Relaxed structures: R-3m RbNdO2(0001) on P63mc ZnO(0001)B

6 cells of RbNdO2(0001) on 8 of ZnO(0001)B, with [1-100] along [11-20]; the film is strained by +2.7% and +2.7% in the plane and −2.1% along its normal. The learned potential PET-MAD placed the film on the substrate, for up to three pairs of terminations. DFT then relaxed up to 6 Å on each side of the interface, with the rest of the substrate held and the rest of the film rigid, and the same atoms of each slab alone.

The interface (18 Nd, 108 O, 18 Rb and 72 Zn atoms), relaxed in r2SCAN+rVV10:
216
Lattice="6.4641 0 0 0 11.1961 0 0 0 56" pbc="T T F"
Zn 3.262 1.895 6.935
Zn 6.437 1.898 6.941
Zn 4.85 4.635 6.94
Zn 0.03 7.493 6.935
Zn 3.205 7.496 6.941
Zn 1.618 10.233 6.94
O 1.617 0.942 7.195
O 4.85 0.963 7.208
O 3.241 3.739 7.208
O 6.46 3.741 7.212
O 4.849 6.54 7.195
O 1.618 6.561 7.208
O 0.009 9.336 7.208
O 3.228 9.339 7.212
Zn 4.848 0.887 9.142
Zn 0.043 3.761 9.149
Zn 3.189 3.76 9.146
Zn 1.616 6.485 9.142
Zn 3.275 9.359 9.149
Zn 6.421 9.358 9.146
Zn 1.617 0.937 9.28
Zn 4.849 6.535 9.28
O 3.239 1.874 9.822
O 6.459 1.873 9.822
O 4.848 4.663 9.822
O 0.007 7.472 9.822
O 3.227 7.471 9.822
O 1.615 10.261 9.822
O 1.617 4.67 9.861
O 4.849 10.268 9.861
Zn 0 1.866 11.797
Zn 3.232 1.866 11.797
Zn 1.616 4.665 11.797
Zn 4.848 4.665 11.797
Zn 0 7.464 11.797
Zn 3.232 7.464 11.797
Zn 1.616 10.263 11.797
Zn 4.848 10.263 11.797
O 1.616 0.933 12.422
O 4.848 0.933 12.422
O 0 3.732 12.422
O 3.232 3.732 12.422
O 1.616 6.531 12.422
O 4.848 6.531 12.422
O 0 9.33 12.422
O 3.232 9.33 12.422
Zn 1.616 0.933 14.398
Zn 4.848 0.933 14.398
Zn 0 3.732 14.398
Zn 3.232 3.732 14.398
Zn 1.616 6.531 14.398
Zn 4.848 6.531 14.398
Zn 0 9.33 14.398
Zn 3.232 9.33 14.398
O 0 1.866 15.023
O 3.232 1.866 15.023
O 1.616 4.665 15.023
O 4.848 4.665 15.023
O 0 7.464 15.023
O 3.232 7.464 15.023
O 1.616 10.263 15.023
O 4.848 10.263 15.023
Zn 0 1.866 16.999
Zn 3.232 1.866 16.999
Zn 1.616 4.665 16.999
Zn 4.848 4.665 16.999
Zn 0 7.464 16.999
Zn 3.232 7.464 16.999
Zn 1.616 10.263 16.999
Zn 4.848 10.263 16.999
O 1.616 0.933 17.624
O 4.848 0.933 17.624
O 0 3.732 17.624
O 3.232 3.732 17.624
O 1.616 6.531 17.624
O 4.848 6.531 17.624
O 0 9.33 17.624
O 3.232 9.33 17.624
Zn 1.616 0.933 19.6
Zn 4.848 0.933 19.6
Zn 0 3.732 19.6
Zn 3.232 3.732 19.6
Zn 1.616 6.531 19.6
Zn 4.848 6.531 19.6
Zn 0 9.33 19.6
Zn 3.232 9.33 19.6
O 0 1.866 20.225
O 3.232 1.866 20.225
O 1.616 4.665 20.225
O 4.848 4.665 20.225
O 0 7.464 20.225
O 3.232 7.464 20.225
O 1.616 10.263 20.225
O 4.848 10.263 20.225
Zn 0 1.866 22.201
Zn 3.232 1.866 22.201
Zn 1.616 4.665 22.201
Zn 4.848 4.665 22.201
Zn 0 7.464 22.201
Zn 3.232 7.464 22.201
Zn 1.616 10.263 22.201
Zn 4.848 10.263 22.201
O 1.616 0.933 22.826
O 4.848 0.933 22.826
O 0 3.732 22.826
O 3.232 3.732 22.826
O 1.616 6.531 22.826
O 4.848 6.531 22.826
O 0 9.33 22.826
O 3.232 9.33 22.826
Zn 1.626 0.917 24.812
Zn 4.882 0.935 24.844
Zn 0.042 3.706 24.791
Zn 3.225 3.734 24.782
Zn 4.876 6.508 24.794
Zn 1.641 6.568 24.763
Zn 0.029 9.352 24.806
Zn 3.237 9.359 24.798
O 0.04 1.88 25.45
O 3.239 1.884 25.37
O 4.871 4.622 25.418
O 1.628 4.717 25.436
O 0.023 7.464 25.382
O 3.261 7.471 25.392
O 4.86 10.235 25.46
O 1.637 10.259 25.491
Zn 3.234 1.903 27.344
Zn 0.019 7.456 27.335
Zn 3.35 7.457 27.329
Zn 4.868 4.615 27.351
Zn 1.649 4.888 27.36
Zn 4.963 10.267 27.438
Zn 0.084 1.838 27.482
Zn 1.63 10.321 27.51
O 4.872 0.963 27.82
O 4.906 6.451 27.901
O 1.701 0.976 28.079
O 3.119 3.767 28.116
O 0.065 9.269 28.093
O 0.194 3.761 28.217
O 1.676 6.712 28.187
O 3.157 9.213 28.292
Zn 1.574 3.654 29.637
Zn 1.926 8.135 29.592
Rb 5.063 8.086 30.046
Rb 3.673 0.319 30.08
Rb 4.737 4.212 30.169
O 1.901 3.958 31.451
O 1.98 8.042 31.484
O 5.236 6.118 32.015
O 5.162 2.32 32.072
O 5.172 9.848 32.112
O 1.972 0.48 32.166
Nd 6.283 0.497 33.003
Nd 3.114 6.135 32.954
Nd 3.036 2.309 33.099
Nd 6.278 4.203 33.055
Nd 6.282 7.967 33.075
Nd 3.048 9.878 33.129
O 4.083 4.311 34.106
O 0.995 6.081 34.093
O 4.09 7.864 34.157
O 4.085 0.49 34.295
O 0.902 2.475 34.261
O 0.924 9.702 34.274
Rb 1.977 0.488 36.28
Rb 5.209 2.354 36.28
Rb 1.977 4.221 36.28
Rb 5.209 6.087 36.28
Rb 1.977 7.953 36.28
Rb 5.209 9.819 36.28
O 6.287 0.488 38.327
O 3.055 2.354 38.327
O 6.287 4.221 38.327
O 3.055 6.087 38.327
O 6.287 7.953 38.327
O 3.055 9.819 38.327
Nd 4.133 0.489 39.473
Nd 0.901 2.355 39.473
Nd 4.133 4.221 39.473
Nd 0.901 6.087 39.473
Nd 4.133 7.953 39.473
Nd 0.901 9.819 39.473
O 1.978 0.488 40.618
O 5.21 2.354 40.618
O 1.978 4.22 40.618
O 5.21 6.086 40.618
O 1.978 7.952 40.618
O 5.21 9.818 40.618
Rb 6.287 0.488 42.666
Rb 3.054 2.354 42.666
Rb 6.287 4.221 42.666
Rb 3.054 6.087 42.666
Rb 6.287 7.953 42.666
Rb 3.054 9.819 42.666
O 4.078 0.483 44.633
O 4.078 4.215 44.633
O 4.078 7.947 44.633
O 0.969 2.348 44.713
O 0.969 6.08 44.713
O 0.969 9.812 44.713
Nd 5.22 2.35 45.774
Nd 5.22 6.082 45.774
Nd 5.22 9.814 45.774
Nd 1.965 0.484 46.003
Nd 1.965 4.216 46.003
Nd 1.965 7.948 46.003
O 6.216 0.482 46.936
O 6.216 4.214 46.936
O 6.216 7.946 46.936
O 3.178 2.35 47.124
O 3.178 6.082 47.124
O 3.178 9.814 47.124
Rb 4.337 0.487 48.892
Rb 4.337 4.219 48.892
Rb 4.337 7.951 48.892

The strained slab of R-3m RbNdO2(0001) alone (18 Nd, 36 O and 18 Rb atoms), relaxed in r2SCAN+rVV10:
72
Lattice="6.4641 0 0 0 11.1961 0 0 0 32" pbc="T T F"
Rb 4.058 0.564 6.693
Rb 4.058 4.296 6.693
Rb 4.058 8.028 6.693
O 5.183 2.43 8.378
O 5.183 6.162 8.378
O 5.183 9.894 8.378
O 2.157 0.564 8.553
O 2.157 4.296 8.553
O 2.157 8.028 8.553
Nd 6.409 0.565 9.505
Nd 6.409 4.298 9.505
Nd 6.41 8.03 9.505
Nd 3.142 2.431 9.7
Nd 3.142 6.163 9.7
Nd 3.142 9.895 9.7
O 0.933 2.431 10.72
O 0.933 6.163 10.72
O 0.933 9.895 10.72
O 4.284 0.565 10.807
O 4.284 4.297 10.807
O 4.284 8.029 10.807
Rb 2.082 0.564 12.809
Rb 5.314 2.43 12.809
Rb 2.082 4.296 12.809
Rb 5.314 6.162 12.809
Rb 2.082 8.028 12.809
Rb 5.314 9.894 12.809
O 6.393 0.564 14.856
O 3.161 2.43 14.856
O 6.393 4.296 14.856
O 3.161 6.162 14.856
O 6.393 8.028 14.856
O 3.161 9.894 14.856
Nd 4.238 0.564 16.002
Nd 1.006 2.43 16.002
Nd 4.238 4.296 16.002
Nd 1.006 6.162 16.002
Nd 4.238 8.028 16.002
Nd 1.006 9.894 16.002
O 2.083 0.564 17.147
O 5.315 2.43 17.147
O 2.083 4.296 17.147
O 5.315 6.162 17.147
O 2.083 8.028 17.147
O 5.315 9.894 17.147
Rb 6.392 0.564 19.195
Rb 3.16 2.43 19.195
Rb 6.392 4.296 19.195
Rb 3.16 6.162 19.195
Rb 6.392 8.028 19.195
Rb 3.16 9.894 19.195
O 4.183 0.559 21.162
O 1.074 2.423 21.242
O 4.183 4.291 21.162
O 1.074 6.155 21.242
O 4.183 8.023 21.162
O 1.074 9.887 21.242
Nd 5.325 2.425 22.303
Nd 5.325 6.157 22.303
Nd 5.325 9.889 22.303
Nd 2.07 0.559 22.532
Nd 2.07 4.291 22.532
Nd 2.07 8.023 22.532
O 6.321 0.557 23.465
O 6.321 4.289 23.465
O 6.321 8.021 23.465
O 3.283 2.425 23.654
O 3.283 6.157 23.654
O 3.283 9.889 23.654
Rb 4.442 0.563 25.422
Rb 4.442 4.295 25.422
Rb 4.442 8.027 25.422

The interface (18 Nd, 108 O, 18 Rb and 72 Zn atoms), relaxed in r2SCAN+rVV10:
216
Lattice="6.4641 0 0 0 11.1961 0 0 0 57.6" pbc="T T F"
O 0.003 0.006 6.807
O 3.235 5.604 6.807
Zn 1.461 0.849 7.834
Zn 5.008 0.848 7.832
Zn 3.236 3.92 7.83
Zn 1.776 6.446 7.832
Zn 4.693 6.447 7.834
Zn 0.004 9.518 7.83
O 3.234 1.876 8.265
O 0.002 7.474 8.265
Zn 0.002 3.741 8.469
Zn 3.234 9.339 8.469
O 0 1.903 8.726
O 1.592 4.659 8.728
O 4.874 4.66 8.73
O 3.232 7.501 8.726
O 1.642 10.258 8.73
O 4.824 10.257 8.728
Zn 3.234 1.869 10.345
Zn 0.002 7.467 10.345
Zn 0.002 1.839 10.675
Zn 1.644 4.684 10.677
Zn 4.822 4.685 10.68
Zn 3.234 7.437 10.675
Zn 1.59 10.283 10.68
Zn 4.876 10.282 10.677
O 1.668 0.968 11.211
O 4.8 0.967 11.21
O 0.001 3.735 11.247
O 3.234 3.676 11.21
O 1.568 6.565 11.21
O 4.9 6.566 11.211
O 0.002 9.275 11.21
O 3.233 9.333 11.247
Zn 1.616 0.933 13.19
Zn 4.848 0.933 13.19
Zn 0 3.732 13.19
Zn 3.232 3.732 13.19
Zn 1.616 6.531 13.19
Zn 4.848 6.531 13.19
Zn 0 9.33 13.19
Zn 3.232 9.33 13.19
O 0 1.866 13.816
O 3.232 1.866 13.816
O 1.616 4.665 13.816
O 4.848 4.665 13.816
O 0 7.464 13.816
O 3.232 7.464 13.816
O 1.616 10.263 13.816
O 4.848 10.263 13.816
Zn 0 1.866 15.791
Zn 3.232 1.866 15.791
Zn 1.616 4.665 15.791
Zn 4.848 4.665 15.791
Zn 0 7.464 15.791
Zn 3.232 7.464 15.791
Zn 1.616 10.263 15.791
Zn 4.848 10.263 15.791
O 1.616 0.933 16.416
O 4.848 0.933 16.416
O 0 3.732 16.416
O 3.232 3.732 16.416
O 1.616 6.531 16.416
O 4.848 6.531 16.416
O 0 9.33 16.416
O 3.232 9.33 16.416
Zn 1.616 0.933 18.392
Zn 4.848 0.933 18.392
Zn 0 3.732 18.392
Zn 3.232 3.732 18.392
Zn 1.616 6.531 18.392
Zn 4.848 6.531 18.392
Zn 0 9.33 18.392
Zn 3.232 9.33 18.392
O 0 1.866 19.017
O 3.232 1.866 19.017
O 1.616 4.665 19.017
O 4.848 4.665 19.017
O 0 7.464 19.017
O 3.232 7.464 19.017
O 1.616 10.263 19.017
O 4.848 10.263 19.017
Zn 0 1.866 20.993
Zn 3.232 1.866 20.993
Zn 1.616 4.665 20.993
Zn 4.848 4.665 20.993
Zn 0 7.464 20.993
Zn 3.232 7.464 20.993
Zn 1.616 10.263 20.993
Zn 4.848 10.263 20.993
O 1.616 0.933 21.618
O 4.848 0.933 21.618
O 0 3.732 21.618
O 3.232 3.732 21.618
O 1.616 6.531 21.618
O 4.848 6.531 21.618
O 0 9.33 21.618
O 3.232 9.33 21.618
Zn 1.616 0.933 23.594
Zn 4.848 0.933 23.594
Zn 0 3.732 23.594
Zn 3.232 3.732 23.594
Zn 1.616 6.531 23.594
Zn 4.848 6.531 23.594
Zn 0 9.33 23.594
Zn 3.232 9.33 23.594
O 0 1.866 24.219
O 3.232 1.866 24.219
O 1.616 4.665 24.219
O 4.848 4.665 24.219
O 0 7.464 24.219
O 3.232 7.464 24.219
O 1.616 10.263 24.219
O 4.848 10.263 24.219
Zn 3.232 1.844 26.174
Zn 6.463 1.845 26.175
Zn 1.615 4.697 26.198
Zn 4.846 4.672 26.17
Zn 3.232 7.478 26.193
Zn 6.46 7.478 26.193
Zn 1.614 10.264 26.196
Zn 4.847 10.268 26.188
O 4.846 6.523 26.741
O 1.615 0.944 26.771
O 4.848 0.944 26.843
O 0.012 3.733 26.827
O 3.217 3.731 26.829
O 3.238 9.345 26.822
O 6.455 9.344 26.825
O 1.614 6.54 26.868
Zn 3.49 3.492 28.727
Zn 6.2 3.5 28.724
Zn 4.845 6.51 28.721
Zn 4.85 0.8 28.837
Zn 1.614 0.937 28.751
Zn 1.61 7.005 28.799
Zn 0.016 9.377 28.824
Zn 3.208 9.379 28.818
O 3.308 7.524 29.341
O 6.379 7.522 29.347
O 1.612 10.294 29.343
O 3.252 1.772 29.427
O 6.444 1.779 29.421
O 4.842 4.66 29.382
Rb 1.636 0.569 31.861
Rb 4.862 2.902 31.883
Rb 4.794 7.018 31.856
O 5.995 1.066 33.893
O 2.792 2.834 33.899
O 5.913 4.756 33.877
O 2.807 6.641 33.981
O 5.922 8.471 33.983
O 2.712 10.397 34.011
Nd 0.604 6.616 34.915
Nd 3.838 1.023 35.026
Nd 0.618 2.907 34.959
Nd 3.819 4.764 34.999
Nd 3.786 8.523 35.018
Nd 0.545 10.334 34.992
O 1.654 1.052 36.196
O 4.921 2.899 36.198
O 1.654 4.754 36.159
O 4.911 6.607 36.203
O 1.634 8.485 36.193
O 4.905 10.374 36.225
Rb 5.971 1.033 38.202
Rb 2.739 2.899 38.202
Rb 5.971 4.765 38.202
Rb 2.739 6.631 38.202
Rb 5.971 8.497 38.202
Rb 2.739 10.363 38.202
O 3.817 1.033 40.249
O 0.585 2.899 40.249
O 3.817 4.765 40.249
O 0.585 6.631 40.249
O 3.817 8.497 40.249
O 0.585 10.363 40.249
Nd 1.663 1.033 41.395
Nd 4.895 2.899 41.395
Nd 1.663 4.765 41.395
Nd 4.895 6.631 41.395
Nd 1.663 8.498 41.395
Nd 4.895 10.364 41.395
O 5.972 1.033 42.54
O 2.74 2.899 42.54
O 5.972 4.765 42.54
O 2.74 6.631 42.54
O 5.972 8.497 42.54
O 2.74 10.363 42.54
Rb 3.817 1.033 44.588
Rb 0.585 2.899 44.588
Rb 3.817 4.765 44.588
Rb 0.585 6.631 44.588
Rb 3.817 8.497 44.588
Rb 0.585 10.363 44.588
O 1.731 1.027 46.635
O 4.84 2.894 46.555
O 1.731 4.759 46.635
O 4.84 6.626 46.555
O 1.731 8.491 46.635
O 4.84 10.358 46.555
Nd 5.982 1.028 47.696
Nd 5.982 4.761 47.696
Nd 5.982 8.492 47.696
Nd 2.727 2.894 47.925
Nd 2.727 6.627 47.925
Nd 2.727 10.359 47.925
O 0.514 2.893 48.858
O 0.514 6.625 48.858
O 0.514 10.357 48.858
O 3.94 1.029 49.047
O 3.94 4.761 49.047
O 3.94 8.493 49.047
Rb 5.099 2.898 50.815
Rb 5.099 6.63 50.815
Rb 5.099 10.362 50.815
